Relaxed structures from a DFT study of C on Si's site near the interface of SiO2 on the polar faces of 4H-SiC

They can include metastable forms and reference structures, such as a clean host or a free molecule. Learned potentials proposed many of the starting structures, and made any amorphous part.

A periodic cell (C183H16O126Si239, charge +1, net moment 1 μB), relaxed in HSE06:
564
Lattice="10.6704 11.089 0 -11.524 11.089 0 -0.8096 0.6209 25.9901" pbc="T T T"
C 4.092 4.668 0.538
C 3.639 15.713 0.508
C 2.736 18.712 0.632
C 0.979 5.294 0.74
C -4.944 6.856 0.71
C 3.19 7.616 0.654
C -2.824 9.024 0.709
C -3.563 12.13 0.736
C 7.544 12.116 0.739
C -6.593 12.721 0.659
C 4.506 12.719 0.664
C 0.559 16.371 0.714
C -2.183 17 0.734
C 1.889 2.377 0.776
C -1.081 3.039 0.808
C -1.909 6.059 0.812
C 6.359 6.963 0.838
C 0.193 8.277 0.815
C 8.173 8.825 0.839
C -5.796 9.814 0.787
C 5.291 9.827 0.803
C -8.784 10.56 0.772
C 2.318 10.554 0.774
C -0.669 11.184 0.773
C 10.397 11.169 0.811
C 1.465 13.459 0.768
C -1.498 14.106 0.787
C -4.491 14.976 0.79
C 6.61 14.966 0.789
C -0.252 19.379 0.811
Si 2.756 5.85 1.2
Si 3.2 13.984 1.245
Si 2.336 16.936 1.173
Si -6.223 8.083 1.338
Si -4.066 10.32 1.277
Si 6.998 10.334 1.312
Si -7.887 13.99 1.256
Si -5.739 16.244 1.339
Si 5.311 16.211 1.302
Si 0.609 3.575 1.403
Si -2.358 4.314 1.403
Si -0.224 6.576 1.449
Si -3.244 7.315 1.354
Si 4.868 8.118 1.376
Si 1.898 8.817 1.364
Si -1.114 9.487 1.386
Si -7.065 11.041 1.372
Si 4.019 11.054 1.384
Si -10.069 11.741 1.405
Si 1.03 11.743 1.391
Si -4.932 13.257 1.361
Si 6.165 13.257 1.367
Si 0.183 14.653 1.389
Si -2.785 15.357 1.388
Si -0.618 17.681 1.439
Si 1.468 19.91 1.352
Si -1.572 20.544 1.425
Si -1.889 12.43 1.502
Si 9.205 12.448 1.524
C -3.951 18.69 1.511
C -3.697 18.45 3.006
C 2.745 5.844 3.14
C 2.315 16.932 3.123
C -3.225 7.317 3.235
C -6.225 8.072 3.219
C 4.86 8.082 3.236
C 1.897 8.806 3.245
C -4.067 10.311 3.193
C 7.022 10.329 3.205
C -7.066 11.036 3.247
C -4.934 13.24 3.241
C 6.163 13.244 3.247
C -7.906 13.988 3.174
C 3.189 13.988 3.168
C -2.792 15.452 3.247
C -5.809 16.2 3.209
C 5.296 16.2 3.199
C 1.472 19.895 3.235
C 0.616 3.608 3.276
C -2.365 4.357 3.271
C -0.225 6.57 3.298
C -1.103 9.518 3.265
C 4.027 11.04 3.256
C -10.059 11.758 3.276
C 1.036 11.756 3.267
C -1.927 12.476 3.334
C 9.169 12.48 3.35
C 0.188 14.698 3.261
C -0.663 17.663 3.278
C -1.528 20.62 3.279
Si 2.337 4.125 3.835
Si 4.434 6.342 3.838
Si -4.51 8.57 3.837
Si 6.556 8.606 3.832
Si 1.91 15.216 3.824
Si -4.1 16.701 3.791
Si 4.016 17.431 3.825
Si -1.966 18.904 3.834
Si 0.208 1.897 3.935
Si -0.657 4.844 3.902
Si -3.665 5.596 3.859
Si 1.488 7.072 3.864
Si -1.522 7.802 3.895
Si -7.493 9.306 3.87
Si 3.586 9.318 3.885
Si 0.608 10.027 3.889
Si -2.378 10.748 3.903
Si 8.72 10.762 3.915
Si -5.356 11.515 3.866
Si 5.729 11.534 3.88
Si -8.341 12.267 3.867
Si 2.748 12.273 3.867
Si -0.223 12.984 3.924
Si -3.232 13.722 3.89
Si 7.866 13.728 3.903
Si -6.219 14.47 3.852
Si 4.876 14.481 3.85
Si -1.084 15.932 3.883
Si 1.065 18.164 3.852
Si 0.194 21.117 3.892
C 2.34 4.126 5.739
C -3.661 5.597 5.747
C 4.445 6.347 5.729
C -4.512 8.566 5.734
C 6.589 8.565 5.718
C -6.214 14.473 5.744
C 4.88 14.471 5.746
C 1.911 15.216 5.73
C -4.082 16.709 5.694
C 4.02 17.434 5.725
C 1.058 18.164 5.74
C -1.966 18.893 5.725
C 0.197 1.898 5.802
C -0.659 4.85 5.775
C 1.488 7.075 5.753
C -1.518 7.808 5.773
C -7.495 9.305 5.759
C 3.6 9.309 5.768
C 0.615 10.031 5.778
C -2.379 10.756 5.779
C 8.716 10.759 5.782
C -5.358 11.507 5.754
C 5.735 11.509 5.761
C -8.343 12.263 5.763
C 2.75 12.265 5.763
C -0.231 12.988 5.793
C -3.233 13.726 5.764
C 7.864 13.724 5.777
C -1.085 15.939 5.755
C 0.189 21.118 5.777
Si -5.795 16.207 6.345
Si 0.636 3.63 6.387
Si -2.375 4.364 6.378
Si 2.755 5.845 6.388
Si -0.222 6.58 6.376
Si -3.238 7.329 6.364
Si -6.217 8.068 6.371
Si 4.876 8.068 6.37
Si 1.899 8.8 6.397
Si -1.093 9.532 6.403
Si -4.087 10.278 6.397
Si 7.01 10.283 6.397
Si -7.063 11.026 6.393
Si 4.029 11.031 6.399
Si -10.045 11.758 6.409
Si 1.048 11.759 6.407
Si -1.95 12.486 6.384
Si 9.147 12.489 6.392
Si -4.942 13.227 6.377
Si 6.153 13.232 6.385
Si -7.914 13.983 6.391
Si 3.18 13.985 6.39
Si 0.209 14.719 6.377
Si -2.801 15.459 6.352
Si 5.297 16.203 6.362
Si 2.33 16.934 6.381
Si -0.655 17.669 6.351
Si -3.666 18.419 6.353
Si 1.477 19.887 6.39
Si -1.523 20.618 6.387
C -0.214 6.584 8.247
C -3.239 7.335 8.236
C 0.213 14.721 8.25
C -2.8 15.454 8.229
C -5.796 16.206 8.226
C 5.295 16.204 8.241
C -0.647 17.677 8.226
C -3.667 18.425 8.222
C 0.643 3.63 8.259
C -2.37 4.36 8.251
C 2.757 5.845 8.279
C -6.214 8.066 8.262
C 4.885 8.069 8.259
C -9.193 8.798 8.275
C 1.903 8.8 8.281
C -1.09 9.538 8.282
C -4.086 10.282 8.285
C 7.009 10.281 8.281
C -7.065 11.022 8.285
C 4.03 11.025 8.289
C -10.047 11.76 8.291
C 1.048 11.763 8.292
C -1.952 12.483 8.252
C 9.146 12.482 8.257
C -4.946 13.217 8.255
C 6.149 13.218 8.261
C -7.912 13.976 8.284
C 3.182 13.978 8.284
C 2.328 16.934 8.274
C -1.518 20.622 8.268
Si -1.938 6.118 8.826
Si -1.489 14.199 8.839
Si -4.535 14.95 8.826
Si 6.561 14.95 8.837
Si -2.365 17.207 8.813
Si -1.059 3.108 8.851
Si 1.05 5.348 8.914
Si -4.936 6.834 8.888
Si -7.911 7.568 8.914
Si 3.186 7.569 8.916
Si 0.194 8.303 8.904
Si -2.804 9.048 8.904
Si -5.791 9.785 8.922
Si 5.304 9.787 8.922
Si -8.767 10.524 8.915
Si 2.327 10.526 8.919
Si -11.764 11.266 8.904
Si -0.668 11.269 8.908
Si -3.653 12.009 8.914
Si 7.444 12.01 8.916
Si -6.643 12.742 8.939
Si 4.451 12.745 8.943
Si -9.616 13.492 8.926
Si 1.479 13.494 8.924
Si -7.49 15.7 8.912
Si 3.603 15.7 8.916
Si 0.621 16.44 8.902
Si -5.362 17.923 8.881
Si -0.232 19.391 8.893
Si -3.231 20.137 8.897
C -1.046 3.094 10.707
C -1.936 6.122 10.67
C -1.474 14.185 10.697
C -4.543 14.939 10.674
C 6.554 14.938 10.683
C -2.364 17.212 10.658
C 1.051 5.343 10.818
C -4.933 6.832 10.781
C -7.906 7.569 10.816
C 3.192 7.57 10.817
C 0.192 8.297 10.79
C -2.804 9.047 10.794
C -5.79 9.785 10.822
C 5.307 9.786 10.822
C -8.771 10.525 10.8
C 2.326 10.527 10.803
C -11.768 11.274 10.791
C -0.671 11.277 10.795
C -3.648 12.013 10.82
C 7.449 12.012 10.821
C -9.617 13.5 10.827
C 1.478 13.501 10.825
C -7.486 15.7 10.815
C 3.609 15.7 10.819
C 0.622 16.434 10.808
C -5.36 17.921 10.774
C -0.235 19.385 10.78
C -3.231 20.135 10.787
C -6.646 12.74 10.863
C 4.45 12.741 10.867
Si -2.367 4.356 11.09
Si -2.794 15.445 11.083
Si -5.328 5.095 11.386
Si -0.26 6.562 11.396
Si -3.217 7.3 11.386
Si -9.203 8.8 11.414
Si 1.895 8.801 11.418
Si -1.086 9.545 11.394
Si -4.079 10.281 11.438
Si 7.018 10.281 11.436
Si -10.054 11.765 11.404
Si 1.042 11.767 11.406
Si -1.939 12.517 11.45
Si -4.92 13.255 11.445
Si 6.176 13.255 11.449
Si -5.753 16.183 11.381
Si 2.335 16.934 11.449
Si -0.687 17.651 11.388
Si -3.644 18.389 11.379
Si -1.512 20.632 11.388
Si -1.512 1.426 11.451
Si 0.602 3.622 11.457
Si 2.764 5.844 11.451
Si -6.198 8.061 11.462
Si 4.9 8.062 11.461
Si -7.077 10.999 11.478
Si 4.02 11 11.481
Si -7.924 13.992 11.497
Si 3.171 13.993 11.499
Si 0.173 14.713 11.45
C -2.359 4.338 12.812
C -2.786 15.428 12.805
C -5.281 5.081 13.263
C -0.286 6.531 13.293
C -3.198 7.269 13.278
C -9.221 8.795 13.286
C 1.878 8.796 13.29
C -1.082 9.559 13.26
C -4.079 10.281 13.324
C 7.019 10.28 13.322
C -10.051 11.767 13.259
C 1.048 11.768 13.261
C -5.707 16.171 13.258
C -0.714 17.62 13.285
C -3.624 18.357 13.271
C -1.509 20.646 13.255
C -1.516 1.452 13.424
C 0.562 3.626 13.407
C 2.784 5.859 13.353
C -6.179 8.055 13.401
C 4.919 8.055 13.399
C -7.079 10.98 13.399
C 4.02 10.981 13.403
C -1.942 12.542 13.424
C -4.904 13.268 13.373
C 6.193 13.268 13.377
C 0.135 14.716 13.402
C 2.355 16.948 13.351
C -7.943 14.012 13.456
C 3.154 14.012 13.458
Si -0.905 4.792 13.841
Si -3.461 5.436 13.787
Si -1.502 7.814 13.841
Si -1.333 15.882 13.835
Si -3.887 16.525 13.781
Si -1.93 18.902 13.834
Si -2.743 2.881 13.869
Si -6.543 6.298 13.917
Si 4.555 6.298 13.915
Si 1.42 7.071 13.891
Si -10.481 10.046 13.877
Si 0.617 10.047 13.881
Si -2.369 10.775 13.926
Si 8.728 10.774 13.922
Si -3.17 13.971 13.865
Si 0.991 18.16 13.887
Si 0.222 1.872 13.99
Si 2.245 4.197 14.039
Si -4.434 8.526 13.957
Si 6.664 8.525 13.952
Si -7.544 9.214 14.03
Si 3.555 9.215 14.032
Si -5.356 11.52 13.961
Si 5.744 11.521 13.965
Si -8.365 12.237 13.956
Si 2.733 12.238 13.959
Si -0.203 12.963 13.989
Si -6.176 14.505 13.952
Si 4.921 14.504 13.956
Si 1.817 15.287 14.037
C -2.38 4.405 15.128
C -2.806 15.497 15.121
H 1.262 7.141 15.338
H 0.83 18.229 15.335
O -6.303 6.159 15.544
O 4.796 6.161 15.542
O -1.557 7.942 15.469
O -10.428 10.213 15.52
O 0.672 10.215 15.524
O -1.985 19.029 15.463
O 0.42 1.653 15.65
O -4.104 8.56 15.585
O 6.994 8.558 15.581
O -7.773 8.935 15.646
O 3.329 8.938 15.649
O -2.362 10.51 15.555
O 8.736 10.509 15.551
O -5.46 11.538 15.577
O 5.649 11.547 15.583
O -8.576 12.119 15.584
O 2.525 12.119 15.588
O 0.001 12.745 15.649
O -6.011 14.719 15.581
O 5.087 14.717 15.585
O 1.991 4.486 15.656
O 1.563 15.574 15.652
Si -2.608 9 16.121
Si -3.035 20.088 16.116
H -2.397 4.445 16.213
Si -9.999 11.631 16.211
Si 1.103 11.632 16.217
H -2.823 15.538 16.206
Si -6.338 16.002 16.51
Si 4.759 16.001 16.513
H -0.709 1.749 17.119
Si 2.401 5.136 17.091
O 2.443 6.751 17.083
Si -8.021 8.243 17.108
Si 3.075 8.246 17.11
Si -5.306 11.837 17.142
H -1.128 12.85 17.082
Si 1.973 16.222 17.088
O 2.014 17.837 17.084
Si 5.798 11.833 17.151
O -4.076 12.862 17.327
O 7.022 12.86 17.358
O -7.643 15.66 17.396
O 3.452 15.657 17.397
O -4.827 5.273 17.649
O -5.252 16.364 17.644
O -2.341 8.936 17.688
O -6.639 12.549 17.742
O -2.768 20.028 17.682
O -6.565 8.187 17.794
O 4.528 8.189 17.8
O -9.875 11.491 17.811
O 1.229 11.49 17.818
O 4.461 12.529 17.759
O -5.033 10.404 17.857
O 6.076 10.395 17.853
O -1.507 12.631 17.942
O -1.084 1.534 17.981
O -9.018 9.095 18.058
O 2.078 9.095 18.063
O 1.516 4.597 18.333
O 1.085 15.673 18.324
Si -2.915 13.239 18.383
Si 8.179 13.241 18.417
O -2.375 3.774 18.535
O -2.807 14.861 18.511
Si -5.52 9.069 18.636
Si 5.583 9.065 18.636
O -2.146 6.477 18.73
O -2.569 17.566 18.707
Si -2.703 7.987 18.938
Si -9.617 10.32 18.929
Si 1.489 10.321 18.939
Si -3.131 19.072 18.926
O -4.314 8.075 19.045
O -4.741 19.151 19.033
Si -6.971 13.307 19.138
Si -5.222 5.034 19.243
Si 4.129 13.298 19.15
Si -5.647 16.126 19.238
O -8.532 13.696 19.276
O 2.567 13.685 19.277
O -6.043 14.575 19.409
O 5.055 14.569 19.409
Si -2.404 5.071 19.506
Si -2.83 16.159 19.479
Si 1.463 14.792 19.643
Si 1.895 3.718 19.653
H -6.274 5.93 19.713
O 0.085 10.031 19.673
H -6.695 17.025 19.711
O -0.354 21.113 19.655
O -3.341 12.538 19.78
O 7.749 12.554 19.821
O -6.231 9.558 19.988
O 4.889 9.562 19.993
O -3.885 5.226 20.136
O -4.305 16.318 20.124
O 0.539 3.024 20.199
O -8.583 10.66 20.151
O 2.534 10.652 20.157
O 0.106 14.094 20.185
O -2.037 8.599 20.262
O -6.562 12.255 20.285
O 4.54 12.258 20.31
O -2.475 19.687 20.254
O -1.74 15.939 20.645
O -1.321 4.848 20.679
Si -7.036 10.767 20.663
Si 4.079 10.763 20.676
Si -0.994 9.689 20.823
Si -1.427 20.776 20.809
O 2.459 4.656 20.882
O 2.017 15.732 20.873
Si -0.499 3.603 21.31
O -1.842 10.973 21.328
O 9.259 10.967 21.337
Si -2.844 12.248 21.28
Si 8.267 12.249 21.312
Si -0.939 14.684 21.282
O -1.978 13.547 21.734
O -1.524 2.451 21.765
O 1.087 6.698 21.773
O 0.652 17.778 21.762
O -0.223 9.008 22.08
O -0.658 20.093 22.064
Si 1.689 5.247 22.183
O -6.576 10.683 22.217
O 4.551 10.662 22.23
O -4.17 12.03 22.21
Si 1.24 16.32 22.17
O 6.959 12.001 22.267
O 0.443 4.224 22.502
O -0.014 15.307 22.483
Si -0.213 18.718 22.749
Si 0.227 7.634 22.77
Si -5.471 11.529 23.061
Si 5.648 11.492 23.099
O -1.088 6.787 23.237
O -1.54 17.87 23.2
O 2.586 5.516 23.513
O 2.113 16.556 23.513
O -6.307 12.654 23.843
O 4.812 12.609 23.887
O 0.721 19.003 24.047
O -2.239 4.445 24.132
O 1.197 7.916 24.05
O -2.668 15.517 24.105
O 3.724 14.773 24.244
O -6.02 5.99 24.322
O -7.165 8.184 24.285
O -4.423 8.241 24.302
O -8.724 10.118 24.349
O 6.169 10.597 24.344
O -4.925 10.654 24.295
O -1.761 13.089 24.328
O -7.389 14.801 24.268
O -4.783 19.278 24.296
O -1.355 1.994 24.359
O 4.002 8.199 24.388
O 2.416 10.114 24.368
O -2.377 10.353 24.356
O -11.116 11.227 24.376
O 0.014 11.222 24.353
O -8.906 12.677 24.386
O 2.206 12.667 24.387
Si -1.898 16.923 24.44
Si -1.485 5.867 24.494
O -6.411 17.095 24.451
O -2.829 21.406 24.517
Si 3.264 16.246 24.611
Si -7.827 16.275 24.649
Si -5.783 7.511 24.833
Si -8.659 8.563 24.773
Si 2.473 8.562 24.797
Si -3.784 9.668 24.843
Si -7.447 13.292 24.762
Si 3.662 13.279 24.77
Si 5.391 7.531 24.911
Si 7.288 9.602 24.919
Si -9.605 11.323 24.92
Si 1.511 11.314 24.921
Si -1.455 11.601 24.901
Si 9.624 11.607 24.954
Si -2.296 3.11 25.076
Si -2.717 14.179 25.056
O -0.08 5.658 25.32
O -0.514 16.76 25.299
O -2.531 6.749 25.371
O -4.08 13.228 25.35
O 7.015 13.222 25.367
O -2.955 17.781 25.373
H 0.997 3.006 25.672
H -0.638 8.854 25.711
H -6.635 10.448 25.685
H 4.449 10.459 25.702
H 0.575 14.087 25.664
H -5.28 15.584 25.688
H 5.829 15.576 25.685
H -1.086 19.965 25.708
